Relaxed structures: Ge/Si0.4375Ge0.5625 on Si(001)

Each layer is strained to the substrate's lattice, and an alloy is one quasirandom cell.

A superlattice of the two layers (Ge75Si21), relaxed in r2SCAN:
96
Lattice="7.682 0 0 0 7.682 0 0 0 34.3229" pbc="T T T"
Ge 3.842 0.015 0.727
Ge 3.847 3.828 0.709
Ge 7.676 3.849 0.701
Ge 0 7.676 0.712
Ge 1.919 3.844 2.159
Ge 5.764 3.845 2.168
Ge 1.918 7.68 2.174
Ge 5.764 7.68 2.176
Ge 1.918 1.924 3.619
Ge 5.764 1.923 3.622
Ge 1.921 5.758 3.623
Ge 5.762 5.76 3.626
Ge 0.001 1.922 5.077
Ge 3.841 1.921 5.073
Ge 0.001 5.761 5.078
Ge 3.841 5.761 5.077
Ge 0.001 0 6.531
Ge 3.841 0.001 6.53
Ge 0.001 3.842 6.532
Ge 3.841 3.841 6.53
Ge 1.921 0 7.985
Ge 5.761 0 7.984
Ge 1.921 3.841 7.984
Ge 5.761 3.841 7.984
Ge 1.921 1.921 9.438
Ge 5.761 1.921 9.438
Ge 1.921 5.761 9.438
Ge 5.761 5.761 9.439
Ge 0.001 1.921 10.89
Ge 3.84 1.923 10.892
Ge 0.001 5.76 10.891
Ge 3.84 5.759 10.893
Ge 0 0.001 12.341
Ge 3.841 0.001 12.341
Ge 0.001 3.84 12.346
Ge 3.84 3.84 12.351
Ge 1.921 0 13.793
Ge 5.761 0 13.793
Ge 1.917 3.84 13.808
Ge 5.764 3.84 13.8
Ge 5.761 1.916 15.25
Ge 5.766 5.765 15.245
Ge 1.92 1.91 15.257
Ge 1.915 5.771 15.252
Ge 3.844 1.916 16.708
Ge 7.678 1.887 16.712
Ge 3.844 5.765 16.692
Ge 7.678 5.792 16.711
Ge 0 3.84 18.13
Ge 3.841 3.847 18.149
Si 7.659 7.681 18.144
Ge 3.866 7.675 18.16
Si 5.794 7.662 19.547
Ge 1.91 3.861 19.595
Ge 5.772 3.859 19.592
Ge 1.887 7.664 19.556
Ge 1.914 1.91 21.022
Ge 5.77 1.876 20.988
Si 1.887 5.774 20.984
Si 5.797 5.801 20.954
Ge 3.849 5.774 22.327
Si 3.851 1.906 22.387
Si 7.674 1.887 22.41
Si 7.675 5.796 22.353
Ge 7.651 3.856 23.741
Ge 3.841 0.013 23.802
Ge 3.873 3.826 23.772
Si 7.68 7.667 23.771
Ge 1.908 3.861 25.188
Si 5.776 3.863 25.186
Si 1.887 7.658 25.16
Si 5.793 7.66 25.16
Si 5.771 5.77 26.53
Ge 1.88 1.878 26.587
Ge 5.8 1.913 26.556
Si 1.91 5.797 26.557
Ge 3.848 5.777 27.926
Ge 3.849 1.907 27.987
Si 7.671 1.887 28.015
Ge 7.673 5.799 27.958
Si 7.651 0.013 29.402
Ge 0 3.829 29.369
Ge 3.84 3.86 29.394
Ge 3.873 7.665 29.431
Ge 1.91 3.866 30.836
Ge 5.772 3.864 30.835
Ge 1.885 7.661 30.812
Si 5.796 7.659 30.821
Ge 5.766 1.89 32.244
Si 1.883 5.77 32.239
Si 5.8 5.789 32.22
Ge 1.917 1.917 32.266
Si 3.847 1.912 33.643
Ge 3.845 5.772 33.585
Si 7.679 5.768 33.613
Si 7.678 1.918 33.652
